Relaxed structures from a DFT study of these cases:
- N on O's site with added F near the interface of amorphous SiO2 on amorphous InGaZnO4 (model 2)
- N on O's site near the interface of amorphous SiO2 on amorphous InGaZnO4 (model 2)

They can include metastable forms and reference structures, such as a clean host or a free molecule. Learned potentials proposed many of the starting structures, and made any amorphous part.

A periodic cell (FGa20In20NO149Si35Zn20), relaxed in r2SCAN:
246
Lattice="11 0 0 0 11 0 0 0 26.7144" pbc="T T T"
In 10.966 9.038 0.014
In 8.44 5.847 0.113
O 3.5 9.033 0.143
Zn 9.021 1.177 0.229
O 6.994 1.518 0.156
Zn 10.733 3.526 0.595
O 7.225 4.031 0.607
O 6.732 6.955 0.751
Zn 5.888 0.231 0.947
O 6.771 9.528 0.879
O 9.725 10.544 0.971
Ga 2.526 10.503 1.078
Zn 2.644 7.543 1.217
O 9.701 7.79 1.236
Zn 2.371 2.524 1.694
O 3.954 6.226 1.653
O 4.218 0.053 1.752
O 9.555 2.42 1.797
O 1.408 9.166 1.787
O 1.046 4.059 1.985
O 1.616 0.834 2.134
O 9.116 5.333 2.105
In 8.461 9.228 2.235
Zn 10.704 6.585 2.336
Zn 10.561 0.707 2.427
In 7.901 3.44 2.598
In 5.72 6.64 2.564
O 3.542 3.305 2.938
O 1.487 6.824 2.921
In 2.835 5.22 3.145
O 6.603 1.986 3.333
O 7.469 7.642 3.441
Ga 4.56 10.26 3.416
O 8.933 10.795 3.528
O 6.764 5.071 3.635
Ga 1.621 8.588 3.608
In 0.046 3.588 3.737
O 3.528 8.753 3.667
O 6.356 10.174 3.735
Ga 8.496 5.992 3.828
Zn 4.823 2.385 3.997
Zn 1.915 0.823 4.235
O 0.161 1.628 4.233
Ga 7.35 0.654 4.408
O 9.156 4.068 4.398
O 4.447 6.249 4.371
O 10.063 6.767 4.412
O 3.851 0.617 4.453
O 0.91 10.01 4.59
O 1.542 4.615 5.037
Zn 10.086 0.095 5.128
Zn 6.875 8.675 5.098
Ga 5.729 5.144 5.318
Ga 3.716 7.706 5.402
O 1.789 7.777 5.512
O 8.624 1.328 5.623
O 4.57 3.634 5.57
O 5.014 8.998 5.946
Ga 2.765 3.599 6.104
In 0.266 6.288 6.055
O 6.665 6.738 6.117
O 8.279 9.554 6.125
O 6.163 0.944 6.179
O 2.362 1.782 6.272
In 9.04 3.216 6.4
O 7.051 4.217 6.373
Ga 1.082 9.47 6.428
In 4.285 0.064 6.471
O 3.984 6.623 6.947
O 10.973 10.955 6.91
O 9.57 5.268 7.074
Zn 6.142 2.672 7.195
O 2.67 9.89 7.24
Zn 7.835 0.35 7.261
Ga 7.77 5.788 7.283
Ga 0.886 1.461 7.405
O 10.878 2.989 7.435
O 10.867 8.322 7.439
Zn 5.538 7.718 7.465
Ga 9.038 8.82 7.591
O 2.812 4.093 7.866
O 8.017 2.213 8.102
O 1.072 6.069 8.08
Ga 2.967 5.94 8.29
O 8.312 7.331 8.38
O 4.429 0.594 8.542
Zn 10.947 4.52 8.653
Zn 3.315 2.481 8.838
O 8.32 10.08 8.803
O 5.391 3.031 8.928
O 7.134 5.244 8.99
O 5.379 8.677 9.047
O 1.662 1.374 9.085
Ga 0.692 7.794 9.128
In 3.535 9.718 9.144
O 2.562 7.739 9.427
O 4.211 5.788 9.702
Ga 8.564 2.614 9.791
Ga 5.625 4.603 9.843
Ga 8.601 6.064 9.854
O 9.957 1.46 10.147
O 9.4 4.293 10.117
O 10.462 6.69 10.105
O 0.327 9.393 10.14
Zn 9.754 10.55 10.051
In 6.967 8.937 10.323
In 5.273 1.342 10.371
Ga 0.682 1.98 10.5
O 3.718 2.68 10.805
O 1.035 3.782 10.824
Ga 3.837 7.068 11.044
O 3.439 10.64 11.01
O 7.315 2.109 11.091
O 7.902 7.136 11.178
O 6.027 10.631 11.296
O 5.976 4.76 11.64
N 10.703 6.536 11.576
O 8.614 9.787 11.568
Ga 2.753 3.916 11.659
In 1.538 10.117 11.705
O 5.379 7.905 11.825
Zn 10.532 4.601 11.923
O 0.893 1.091 12.096
O 3.058 5.695 12.136
O 2.78 8.286 12.082
Zn 1.392 7.016 12.37
In 9.524 8.114 12.407
In 7.52 0.399 12.532
Zn 6.888 3.401 12.624
In 4.379 9.673 12.717
In 6.641 6.386 12.791
O 0.308 9.001 13.235
O 2.555 3.447 13.416
O 6.181 1.894 13.521
O 8.035 4.721 13.547
O 10.318 3.528 13.592
O 9.036 0.689 13.824
O 2.452 10.36 13.769
In 0.941 2.121 13.869
F 0.973 5.916 13.892
O 8.21 7.441 13.899
O 5.685 10.51 14.097
O 5.125 6.263 14.305
In 2.993 5.242 14.36
Si 1.155 9.708 14.471
Si 9.138 4.113 14.597
Si 5.61 1 14.759
O 0.2 10.941 15.005
Si 9.556 10.938 15.129
O 4.122 1.44 15.209
O 8.951 9.451 15.262
O 8.35 2.987 15.444
Si 8.127 8.078 15.397
Si 5.242 7.221 15.629
O 4.002 8.27 15.609
O 1.649 2.479 15.703
O 9.785 5.084 15.745
O 6.545 8.164 15.687
O 1.4 8.671 15.663
O 6.6 1.137 16.047
Si 3.189 2.414 16.099
O 3.959 3.918 16.095
O 2.483 6.223 16.06
Si 2.595 7.79 16.315
O 9.19 0.729 16.483
Si 7.999 1.821 16.502
O 8.764 7.257 16.611
O 5.223 6.201 16.89
Si 9.386 5.861 17.125
Si 4.671 4.751 17.349
O 3.167 1.936 17.631
O 5.927 3.9 17.875
O 2.697 8.173 17.863
O 7.97 2.389 18.008
O 8.296 5.021 17.967
O 10.57 6.246 18.166
O 0.779 0.758 18.426
Si 7.401 3.804 18.535
O 3.647 4.887 18.576
Si 2.034 1.785 18.758
O 1.365 3.189 19.21
O 9.961 9.777 19.304
Si 2.65 8.059 19.457
Si 10.883 0.1 19.615
Si 10.883 6.585 19.734
O 1.175 7.542 19.86
O 2.933 1.165 19.953
Si 3.811 5.423 20.1
O 3.702 7.021 20.075
O 3.096 9.48 20.055
O 7.39 3.818 20.151
O 9.871 1.164 20.326
O 0.123 5.158 20.488
O 9.703 7.45 20.464
Si 1.247 3.989 20.616
Si 9.297 9.013 20.623
O 5.252 5.136 20.701
O 0.968 10.717 20.777
Si 2.573 10.822 20.761
O 7.688 9.091 20.934
O 2.656 4.708 20.969
Si 6.493 4.391 21.377
Si 9.353 0.631 21.778
O 0.967 2.871 21.758
O 7.732 0.578 21.869
O 9.793 10.021 21.854
O 3.192 0.018 22.213
Si 7.19 10.054 22.179
O 5.898 3.174 22.266
O 7.291 5.441 22.288
O 5.585 9.966 22.261
O 9.994 1.565 22.925
Si 4.459 10.73 23.137
Si 0.434 2.284 23.158
O 8.76 7.43 23.335
O 9.591 5.014 23.399
Si 8.227 5.899 23.526
O 5.135 1.078 23.713
Si 5.403 2.665 23.696
O 7.775 9.751 23.672
O 1.333 1.227 24.016
O 3.989 3.351 24.183
O 0.455 3.499 24.208
O 0.919 6.023 24.259
Si 8.827 8.702 24.34
O 3.884 9.894 24.379
Si 10.757 4.91 24.484
O 6.539 3.024 24.803
O 3.2 7.341 24.793
O 10.275 9.199 24.789
O 7.571 5.7 24.96
Si 2.035 6.371 25.376
Si 3.986 8.641 25.372
O 5.563 8.296 25.45
Si 1.19 1.271 25.639
Si 3.465 3.523 25.703
O 8.142 8.252 25.77
O 2.732 4.95 25.886
O 10.232 4.92 26.041
O 10.783 1.845 26.199
O 2.388 2.35 26.23
O 1.514 10.805 26.239
Si 6.383 2.997 26.415
Si 6.728 8.285 26.535
O 1.28 7.146 26.578
O 4.758 3.202 26.677

A periodic cell (FGa20In20NO149Si35Zn20, charge +4), relaxed in HSE06:
246
Lattice="11 0 0 0 11 0 0 0 26.7144" pbc="T T T"
In 8.31 5.763 0.032
O 3.462 9.052 0.009
O 6.948 1.44 0.149
Zn 8.989 1.131 0.18
Zn 10.726 3.509 0.519
O 7.176 3.933 0.535
O 6.59 6.876 0.691
Zn 5.815 0.113 0.834
O 6.72 9.436 0.856
O 9.699 10.508 0.932
Zn 2.68 7.564 1.073
Ga 2.508 10.459 1.053
O 9.692 7.797 1.181
Zn 2.387 2.47 1.683
O 3.826 6.244 1.744
O 9.577 2.413 1.83
O 1.479 9.054 1.788
O 4.2 10.945 1.756
O 1.033 4.015 1.953
O 9.007 5.329 2.014
O 1.612 0.772 2.136
Zn 10.651 6.582 2.247
In 8.432 9.167 2.151
Zn 10.555 0.603 2.377
In 7.855 3.431 2.513
In 5.619 6.641 2.56
O 3.483 3.259 3.008
In 2.734 5.162 3.14
O 1.295 6.727 3.225
O 6.616 1.998 3.349
O 7.323 7.646 3.364
Ga 4.542 10.207 3.433
O 8.932 10.695 3.476
In 10.934 3.366 3.562
O 6.694 5.055 3.611
Ga 1.674 8.544 3.593
Ga 8.373 6.017 3.685
O 3.547 8.68 3.753
O 6.323 10.166 3.821
Zn 4.819 2.34 4.007
Zn 1.898 0.724 4.226
O 0.126 1.485 4.238
Ga 7.417 0.609 4.262
O 9.153 4.061 4.308
O 9.825 6.93 4.269
O 3.842 0.567 4.47
O 4.377 6.172 4.481
O 0.953 9.879 4.659
O 1.489 4.493 4.985
Zn 6.892 8.652 5.106
Zn 10.054 10.948 5.131
Ga 5.739 5.112 5.314
In 0.27 6.226 5.486
Ga 3.718 7.616 5.524
O 8.574 1.252 5.578
O 4.6 3.587 5.636
O 1.811 7.66 5.7
Ga 2.762 3.525 6.036
O 5.001 8.931 6.021
O 6.661 6.733 6.134
O 8.346 9.514 6.125
In 8.959 3.174 6.245
O 6.102 0.96 6.343
O 2.349 1.73 6.279
O 7.086 4.246 6.413
In 4.289 0.011 6.47
Ga 1.142 9.389 6.513
O 9.679 5.366 6.822
O 10.973 10.879 6.923
Zn 7.793 0.344 7.214
Zn 6.095 2.712 7.237
Ga 7.865 5.838 7.22
O 3.963 6.631 7.229
Ga 0.826 1.443 7.332
O 10.761 2.931 7.276
O 2.712 9.881 7.327
Zn 5.586 7.712 7.523
O 10.988 8.307 7.617
Ga 9.202 8.858 7.565
O 2.682 4.013 7.814
O 8.013 2.276 8.111
Zn 10.941 4.591 8.167
O 8.444 7.356 8.337
Ga 2.91 5.753 8.4
O 4.395 0.632 8.606
Zn 3.264 2.373 8.793
O 1.11 5.987 8.822
O 8.457 10.139 8.773
O 5.3 3.124 9.007
O 7.107 5.423 8.999
O 1.52 1.508 9.053
O 5.522 8.765 9.074
In 3.647 9.718 9.181
Ga 0.703 7.832 9.325
Ga 8.626 2.792 9.731
Ga 5.668 4.712 9.834
Ga 8.656 6.237 9.832
O 2.623 7.915 9.768
O 9.515 4.512 9.903
Zn 9.907 10.719 9.952
O 3.894 5.448 10.05
O 0.417 9.539 10.147
In 7.166 9.12 10.21
In 5.353 1.366 10.32
O 9.931 1.635 10.337
Ga 0.701 2.118 10.552
O 10.413 7.043 10.553
O 3.619 2.417 10.971
Zn 0.154 5.305 10.963
O 7.32 2.28 11.05
O 1.274 3.818 11.098
O 3.552 10.618 11.11
Ga 3.547 7.191 11.249
O 7.909 7.282 11.185
O 6.207 10.704 11.329
Ga 3.12 4.197 11.418
O 8.802 9.884 11.532
O 5.952 4.873 11.663
In 1.607 10.089 11.702
O 5.236 7.821 11.833
O 1.077 1.105 12.017
In 7.825 0.602 12.334
O 2.729 5.874 12.343
In 9.643 8.139 12.311
O 2.768 8.447 12.502
Zn 6.567 3.38 12.626
In 6.673 6.537 12.716
In 4.587 9.659 12.653
In 2.707 1.772 13.042
F 10.838 6.383 13.011
O 3.74 3.595 13.154
O 0.352 9.135 13.367
Zn 1.517 7.295 13.454
O 6.28 1.762 13.553
O 7.918 4.697 13.588
O 2.407 10.781 13.838
O 9.021 0.924 13.891
O 8.257 7.534 13.878
In 3.559 5.27 14.252
O 5.504 10.426 14.27
O 5.372 6.344 14.43
Si 1.144 10.043 14.54
Si 5.636 0.925 14.789
O 1.932 2.823 14.907
Si 8.521 4.324 14.969
O 4.155 1.596 15.11
O 0.126 0.093 15.19
Si 9.508 0.099 15.156
O 2.212 6.559 15.188
O 8.906 9.607 15.217
Si 8.21 8.186 15.379
N 0.287 2.796 15.451
O 7.94 3.057 15.639
O 4.093 8.269 15.739
O 1.58 9.022 15.703
O 9.618 5.087 15.809
Si 5.369 7.298 15.781
O 6.666 8.208 15.838
Si 3.194 2.582 15.946
O 6.454 1.059 16.189
O 3.933 4.06 16.15
Si 2.58 7.854 16.152
O 9.079 0.849 16.522
O 0.187 2.912 16.539
O 8.929 7.365 16.568
Si 7.801 1.784 16.688
O 5.195 6.225 16.979
Si 9.301 5.957 17.233
O 2.634 2.035 17.297
Si 4.655 4.795 17.483
O 2.505 7.575 17.707
O 5.861 3.87 17.939
O 8.111 5.109 17.909
O 7.893 2.419 18.146
O 10.508 6.132 18.246
O 0.535 0.816 18.344
Si 7.334 3.858 18.623
O 3.56 4.886 18.621
Si 1.813 1.786 18.672
O 1.281 3.195 19.236
Si 2.536 7.925 19.297
O 9.825 9.742 19.251
O 2.975 9.444 19.541
Si 10.744 0.059 19.563
O 2.884 1.074 19.629
Si 10.819 6.538 19.82
O 1.081 7.525 19.84
O 3.592 7.015 20.081
O 7.377 3.917 20.206
Si 3.726 5.422 20.168
O 9.796 1.128 20.33
Si 2.538 10.713 20.446
O 9.625 7.414 20.463
O 0.076 5.127 20.57
Si 9.227 8.982 20.604
O 0.941 10.638 20.575
Si 1.189 3.947 20.678
O 5.194 5.152 20.677
O 7.635 9.042 20.919
O 2.599 4.668 21.016
Si 6.418 4.435 21.418
Si 9.294 0.581 21.783
O 0.933 2.789 21.762
O 9.772 9.983 21.805
O 7.679 0.518 21.866
O 3.186 10.826 21.883
O 5.822 3.195 22.248
O 5.548 9.866 22.201
Si 7.14 9.994 22.166
O 7.198 5.509 22.282
O 9.951 1.497 22.926
Si 4.357 10.64 22.955
Si 0.38 2.22 23.167
O 8.748 7.39 23.341
O 9.51 4.968 23.374
O 4.947 1.033 23.509
Si 8.17 5.883 23.511
Si 5.295 2.592 23.632
O 7.726 9.7 23.654
O 1.3 1.179 24.017
O 3.913 3.3 24.161
O 0.376 3.451 24.191
O 0.86 5.965 24.236
O 3.747 9.814 24.188
Si 8.769 8.661 24.336
Si 10.683 4.868 24.451
O 6.44 2.854 24.756
O 3.159 7.272 24.752
O 10.2 9.192 24.777
O 7.462 5.642 24.908
Si 3.926 8.618 25.238
Si 1.989 6.312 25.334
O 5.511 8.326 25.368
Si 1.145 1.228 25.635
Si 3.411 3.473 25.679
O 8.076 8.17 25.751
O 2.686 4.902 25.872
O 10.151 4.895 26.005
O 10.739 1.811 26.186
O 2.339 2.302 26.232
O 1.442 10.764 26.256
Si 6.315 2.893 26.365
Si 6.643 8.213 26.483
O 1.254 7.099 26.551
O 4.702 3.138 26.654
In 10.934 9.008 26.665

A periodic cell (FGa20In20NO149Si35Zn20, charge +3, net moment 1 μB), relaxed in HSE06:
246
Lattice="11 0 0 0 11 0 0 0 26.7144" pbc="T T T"
In 8.309 5.778 0.063
Zn 8.996 1.158 0.219
O 6.948 1.457 0.19
Zn 10.73 3.531 0.55
O 7.172 3.946 0.571
O 6.567 6.888 0.705
Zn 5.823 0.124 0.865
O 6.724 9.447 0.878
O 9.703 10.533 0.97
Zn 2.697 7.59 1.077
Ga 2.51 10.477 1.076
O 9.696 7.83 1.219
Zn 2.393 2.479 1.717
O 3.835 6.271 1.765
O 1.501 9.065 1.815
O 4.209 10.938 1.781
O 9.585 2.43 1.851
O 1.047 4.025 1.977
O 9.023 5.346 2.031
O 1.628 0.783 2.168
In 8.429 9.199 2.192
Zn 10.659 6.616 2.282
Zn 10.559 0.621 2.423
In 7.867 3.434 2.549
In 5.63 6.656 2.592
O 3.507 3.277 3.02
In 2.75 5.178 3.158
O 1.312 6.741 3.243
O 6.633 2.006 3.399
O 7.344 7.653 3.385
Ga 4.567 10.208 3.459
O 8.932 10.717 3.522
In 10.962 3.385 3.598
O 6.715 5.064 3.624
Ga 1.705 8.55 3.622
Ga 8.394 6.023 3.709
O 3.579 8.678 3.777
O 6.349 10.167 3.839
Zn 4.829 2.348 4.03
Zn 1.924 0.742 4.28
O 0.142 1.495 4.25
O 9.174 4.075 4.327
O 9.848 6.933 4.298
Ga 7.405 0.627 4.364
O 3.878 0.565 4.505
O 4.406 6.174 4.501
O 0.989 9.888 4.684
O 1.517 4.511 5.002
Zn 6.938 8.659 5.138
Zn 10.075 10.943 5.157
Ga 5.772 5.112 5.335
In 0.296 6.239 5.527
O 8.631 1.27 5.623
Ga 3.752 7.614 5.556
O 4.628 3.591 5.652
O 1.844 7.666 5.717
O 5.047 8.924 6.04
Ga 2.789 3.542 6.063
O 6.702 6.736 6.139
O 8.395 9.523 6.158
O 6.18 0.944 6.312
O 2.357 1.749 6.258
In 9.006 3.191 6.279
O 7.126 4.246 6.415
Ga 1.182 9.403 6.543
In 4.363 10.985 6.497
O 9.723 5.369 6.838
O 0.012 10.891 6.936
Zn 6.152 2.703 7.24
Ga 7.914 5.853 7.228
O 4.005 6.63 7.247
Zn 7.873 0.369 7.276
Ga 0.861 1.456 7.347
O 10.812 2.951 7.295
O 2.764 9.875 7.347
Zn 5.634 7.701 7.553
Ga 9.247 8.875 7.61
O 0.038 8.328 7.651
O 2.732 4.022 7.838
O 8.063 2.287 8.145
Zn 10.954 4.596 8.229
Ga 2.951 5.766 8.437
O 8.504 7.359 8.351
O 4.467 0.614 8.606
Zn 3.327 2.369 8.806
O 1.144 5.997 8.83
O 8.505 10.149 8.819
O 1.586 1.492 9.044
O 5.351 3.116 8.991
O 7.155 5.442 8.963
O 5.581 8.786 9.075
In 3.687 9.702 9.214
Ga 0.749 7.849 9.365
Ga 8.649 2.775 9.799
Ga 5.752 4.695 9.824
O 2.676 7.874 9.784
O 9.547 4.515 9.937
Ga 8.678 6.238 9.863
Zn 9.939 10.728 10.037
O 3.972 5.435 10.064
O 0.473 9.556 10.199
In 5.419 1.354 10.332
In 7.197 9.112 10.267
O 10.01 1.657 10.357
Ga 0.79 2.123 10.548
O 10.452 7.059 10.566
O 3.65 2.389 10.937
O 1.355 3.837 11.043
Zn 0.239 5.34 10.98
O 7.331 2.209 11.062
O 3.585 10.583 11.123
O 7.939 7.287 11.208
Ga 3.575 7.159 11.306
Ga 3.211 4.185 11.382
O 6.216 10.668 11.383
O 6.193 4.853 11.586
O 8.829 9.911 11.583
O 5.274 7.784 11.845
In 1.648 10.118 11.776
O 1.176 1.16 12.04
In 9.676 8.147 12.335
In 7.799 0.614 12.416
O 2.727 5.81 12.354
O 2.792 8.421 12.528
In 4.625 9.618 12.671
Zn 6.205 3.423 12.837
In 6.701 6.484 12.787
O 4.121 3.624 13.028
F 10.885 6.351 12.993
In 2.791 1.834 13.115
O 0.377 9.123 13.406
O 10.81 3.307 13.532
Zn 1.544 7.292 13.505
O 6.293 1.699 13.642
N 9.701 3.174 13.702
O 7.636 4.726 13.862
O 8.316 7.509 13.864
O 2.392 10.79 13.863
O 9.03 0.846 13.982
In 3.439 5.107 14.301
O 5.458 10.38 14.326
O 5.24 6.327 14.402
Si 1.154 10.039 14.596
O 2.179 3.17 14.707
Si 5.601 0.869 14.872
Si 8.555 4.132 14.992
O 4.125 1.576 15.138
O 2.211 6.545 15.218
Si 9.518 0.029 15.268
O 0.13 0.061 15.268
O 8.958 9.516 15.293
Si 8.234 8.097 15.39
O 1.61 9.008 15.741
O 7.864 2.967 15.77
Si 5.36 7.235 15.764
O 6.668 8.143 15.755
O 4.108 8.237 15.841
Si 3.148 2.657 15.89
O 9.632 4.918 15.873
O 4.042 4.024 16.212
Si 2.588 7.821 16.195
O 6.398 0.962 16.283
O 9.02 0.74 16.62
O 8.889 7.218 16.566
Si 7.753 1.694 16.786
O 5.297 6.184 16.994
O 2.413 2.082 17.146
Si 9.326 5.825 17.241
Si 4.728 4.776 17.523
O 2.476 7.536 17.75
O 8.193 4.992 18.027
O 5.888 3.844 18.063
O 0.425 0.817 18.32
O 7.841 2.293 18.265
O 10.522 6.129 18.254
Si 1.701 1.803 18.564
O 3.594 4.907 18.626
Si 7.368 3.772 18.712
O 1.217 3.193 19.217
Si 2.516 7.912 19.33
O 9.792 9.735 19.283
O 2.82 1.07 19.472
Si 10.703 0.064 19.567
O 2.966 9.434 19.554
Si 10.806 6.53 19.823
O 1.058 7.535 19.882
O 3.564 7.005 20.134
Si 3.728 5.411 20.178
O 7.393 3.863 20.3
O 9.77 1.121 20.369
Si 2.524 10.755 20.378
O 9.609 7.399 20.484
O 0.072 5.128 20.595
Si 9.216 8.966 20.633
O 0.93 10.662 20.556
Si 1.172 3.933 20.662
O 5.191 5.146 20.715
O 2.597 4.626 20.997
O 7.625 9.033 20.958
Si 6.407 4.421 21.459
Si 9.294 0.566 21.82
O 0.923 2.78 21.763
O 9.767 9.966 21.84
O 3.212 10.932 21.804
O 7.679 0.512 21.919
O 5.533 9.886 22.205
Si 7.127 9.991 22.195
O 5.794 3.188 22.292
O 7.172 5.504 22.332
Si 4.324 10.662 22.924
O 9.96 1.482 22.961
Si 0.385 2.222 23.174
O 9.5 4.961 23.401
O 8.749 7.381 23.377
Si 8.161 5.876 23.543
O 4.912 1.027 23.556
Si 5.273 2.586 23.672
O 7.698 9.681 23.686
O 1.31 1.193 24.04
O 3.693 9.787 24.12
O 3.899 3.308 24.201
O 0.383 3.459 24.195
O 0.855 5.973 24.26
Si 8.758 8.657 24.363
Si 10.682 4.87 24.468
O 6.422 2.847 24.794
O 3.166 7.268 24.775
O 10.183 9.203 24.809
O 7.459 5.636 24.945
Si 3.912 8.641 25.222
Si 1.984 6.323 25.358
O 5.503 8.377 25.382
Si 1.138 1.246 25.656
Si 3.403 3.486 25.718
O 8.067 8.162 25.779
O 2.675 4.914 25.908
O 10.153 4.902 26.024
O 10.734 1.836 26.201
O 2.334 2.313 26.264
O 1.425 10.785 26.287
Si 6.309 2.906 26.404
Si 6.63 8.228 26.502
O 1.255 7.121 26.571
O 4.695 3.155 26.693
In 10.93 9.032 26.694
O 3.443 9.089 26.703

A periodic cell (FGa20In20NO149Si35Zn20, charge +2, net moment 2 μB), relaxed in HSE06:
246
Lattice="11 0 0 0 11 0 0 0 26.7144" pbc="T T T"
O 4.704 3.201 0.006
O 3.471 9.112 0.022
In 10.977 9.059 0.002
In 8.355 5.797 0.075
Zn 8.995 1.186 0.199
O 6.944 1.491 0.168
Zn 10.707 3.547 0.611
O 7.184 3.99 0.583
O 6.651 6.929 0.708
Zn 5.843 0.147 0.85
O 6.774 9.484 0.885
O 9.733 10.568 0.948
Ga 2.528 10.539 1.062
Zn 2.696 7.608 1.171
O 9.757 7.849 1.265
Zn 2.345 2.582 1.736
O 3.961 6.308 1.747
O 4.224 0.015 1.762
O 9.522 2.421 1.778
O 1.492 9.175 1.807
O 1 4.092 2.034
O 1.632 0.861 2.145
O 9.065 5.372 2.065
In 8.499 9.246 2.188
Zn 10.736 6.593 2.302
Zn 10.568 0.75 2.393
In 7.911 3.477 2.57
In 5.745 6.686 2.59
O 1.49 6.847 2.991
O 3.468 3.341 3.061
In 2.848 5.284 3.193
O 6.632 2.063 3.39
O 7.475 7.679 3.422
Ga 4.581 10.277 3.433
O 8.961 10.8 3.499
Ga 1.699 8.607 3.615
O 6.78 5.117 3.663
In 0.09 3.594 3.809
Ga 8.515 6.036 3.789
O 3.587 8.763 3.754
O 6.367 10.217 3.8
Zn 4.834 2.414 4.024
Zn 1.94 0.817 4.212
O 0.179 1.628 4.246
Ga 7.424 0.679 4.326
O 9.175 4.087 4.367
O 10.073 6.78 4.402
O 3.885 0.629 4.48
O 4.461 6.261 4.481
O 0.977 9.993 4.634
Zn 10.111 0.077 5.117
O 1.555 4.658 5.104
Zn 6.927 8.71 5.102
Ga 5.786 5.171 5.339
Ga 3.764 7.707 5.507
O 8.625 1.331 5.608
O 4.633 3.66 5.633
O 1.858 7.778 5.6
In 0.31 6.361 6.018
O 5.058 9.005 6.019
Ga 2.815 3.62 6.102
O 8.36 9.573 6.105
O 6.72 6.793 6.156
O 6.161 1.011 6.303
O 2.401 1.812 6.262
In 8.988 3.246 6.327
In 4.338 0.065 6.481
O 7.081 4.292 6.455
Ga 1.165 9.485 6.471
O 0.013 10.952 6.913
O 9.611 5.366 7.021
Zn 7.849 0.422 7.236
O 4.019 6.68 7.172
Ga 0.888 1.506 7.319
Zn 6.13 2.743 7.256
O 10.853 3.009 7.269
Ga 7.836 5.878 7.306
O 2.747 9.899 7.308
Zn 5.624 7.762 7.514
O 10.971 8.338 7.502
Ga 9.186 8.914 7.55
O 2.842 4.062 7.887
O 8.069 2.329 8.127
O 1.097 6.105 8.229
Zn 10.908 4.544 8.406
Ga 2.97 5.855 8.397
O 8.431 7.472 8.436
O 4.47 0.611 8.595
O 8.496 10.216 8.746
Zn 3.35 2.382 8.813
O 1.618 1.475 9.007
O 5.393 3.107 9.043
O 7.152 5.482 9.036
O 5.546 8.765 9.084
In 3.651 9.678 9.159
Ga 0.715 7.783 9.262
O 2.651 7.705 9.655
Ga 8.643 2.731 9.803
Ga 5.766 4.684 9.886
Ga 8.723 6.25 9.885
Zn 9.995 10.713 9.924
O 9.526 4.473 9.991
O 3.982 5.438 10.072
O 0.53 9.517 10.077
In 7.245 9.082 10.17
O 10.049 1.632 10.254
In 5.398 1.323 10.353
Ga 0.804 2.155 10.48
O 10.515 6.936 10.48
O 1.351 3.923 10.763
O 3.627 2.383 10.938
O 7.357 2.114 11.028
O 3.562 10.553 11.045
Ga 3.165 4.183 11.339
Zn 0.025 5.182 11.338
Ga 3.546 7.105 11.262
O 7.979 7.277 11.261
O 6.217 10.595 11.337
O 8.876 9.908 11.447
O 6.241 4.811 11.636
In 1.619 10.149 11.724
O 5.247 7.692 11.828
O 1.168 1.199 11.975
O 2.621 5.806 12.328
In 7.792 0.563 12.381
In 9.6 8.199 12.39
O 2.754 8.429 12.413
In 4.643 9.566 12.558
In 6.709 6.445 12.843
O 10.592 3.623 12.932
Zn 6.178 3.469 12.984
O 4.058 3.672 13.011
F 10.795 6.42 12.999
In 2.704 1.877 13.156
O 0.334 9.12 13.343
Zn 1.522 7.337 13.441
O 6.244 1.673 13.565
N 9.761 3.187 13.699
O 2.255 10.835 13.835
O 8.278 7.505 13.929
O 7.547 4.679 14.024
O 8.499 10.992 14.131
In 3.377 5.154 14.284
O 5.264 10.389 14.262
O 5.175 6.39 14.397
Si 1.032 10.073 14.56
O 2.132 3.247 14.736
Si 5.529 0.858 14.79
Si 8.694 3.982 14.906
O 4.068 1.632 15.052
O 10.923 0.044 15.171
O 2.153 6.615 15.169
Si 9.362 10.669 15.414
Si 8.172 7.915 15.52
O 8.066 2.78 15.735
Si 5.294 7.327 15.742
O 6.601 8.248 15.726
O 1.518 9.067 15.717
O 4.033 8.323 15.794
O 9.236 9.087 15.752
Si 3.144 2.715 15.876
O 9.708 4.813 15.863
O 6.292 0.971 16.208
O 4.064 4.065 16.188
Si 2.52 7.89 16.15
O 8.432 6.807 16.647
O 8.855 0.464 16.713
Si 7.701 1.568 16.743
O 5.203 6.297 16.988
O 2.468 2.099 17.148
Si 9.335 5.622 17.249
Si 4.773 4.833 17.483
O 2.433 7.582 17.704
O 6.025 3.989 17.938
O 8.514 4.635 18.204
O 10.512 6.236 18.164
O 0.457 0.848 18.308
O 7.66 2.101 18.254
Si 1.738 1.829 18.557
O 3.673 4.86 18.631
Si 7.388 3.617 18.724
O 1.251 3.22 19.2
Si 2.513 7.942 19.283
O 9.817 9.775 19.276
O 2.848 1.097 19.48
O 2.967 9.46 19.53
Si 10.727 0.102 19.557
Si 10.798 6.575 19.748
O 1.065 7.561 19.855
O 3.586 7.029 20.045
Si 3.758 5.44 20.156
O 7.281 3.711 20.308
O 9.797 1.163 20.36
O 9.615 7.438 20.449
Si 2.547 10.775 20.375
O 0.064 5.162 20.508
Si 1.178 3.986 20.629
Si 9.236 9.005 20.621
O 0.952 10.704 20.553
O 5.205 5.212 20.756
O 2.594 4.695 20.971
O 7.649 9.082 20.966
Si 6.388 4.398 21.465
Si 9.332 0.606 21.816
O 0.934 2.85 21.751
O 9.797 10.004 21.828
O 3.244 10.922 21.801
O 7.717 0.558 21.932
O 5.577 9.933 22.248
Si 7.17 10.036 22.215
O 5.717 3.211 22.312
O 7.244 5.435 22.314
Si 4.34 10.681 22.949
O 10.004 1.524 22.952
Si 0.424 2.277 23.168
O 8.734 7.405 23.35
O 9.563 5.007 23.414
Si 8.196 5.881 23.535
O 4.886 1.056 23.596
Si 5.24 2.618 23.706
O 7.767 9.726 23.697
O 1.351 1.249 24.032
O 3.715 9.797 24.138
O 3.875 3.348 24.235
O 0.432 3.505 24.199
O 0.9 6.017 24.289
Si 8.808 8.668 24.357
Si 10.731 4.91 24.494
O 6.405 2.901 24.803
O 3.22 7.289 24.798
O 10.249 9.167 24.804
O 7.505 5.653 24.944
Si 3.945 8.668 25.261
Si 2.023 6.372 25.391
O 5.544 8.422 25.403
Si 1.159 1.299 25.651
Si 3.407 3.535 25.759
O 8.117 8.192 25.776
O 10.193 4.929 26.046
O 2.694 4.964 25.961
O 10.748 1.874 26.183
O 2.333 2.371 26.29
O 1.467 10.836 26.261
Si 6.316 2.952 26.418
Si 6.686 8.269 26.507
O 1.295 7.182 26.587
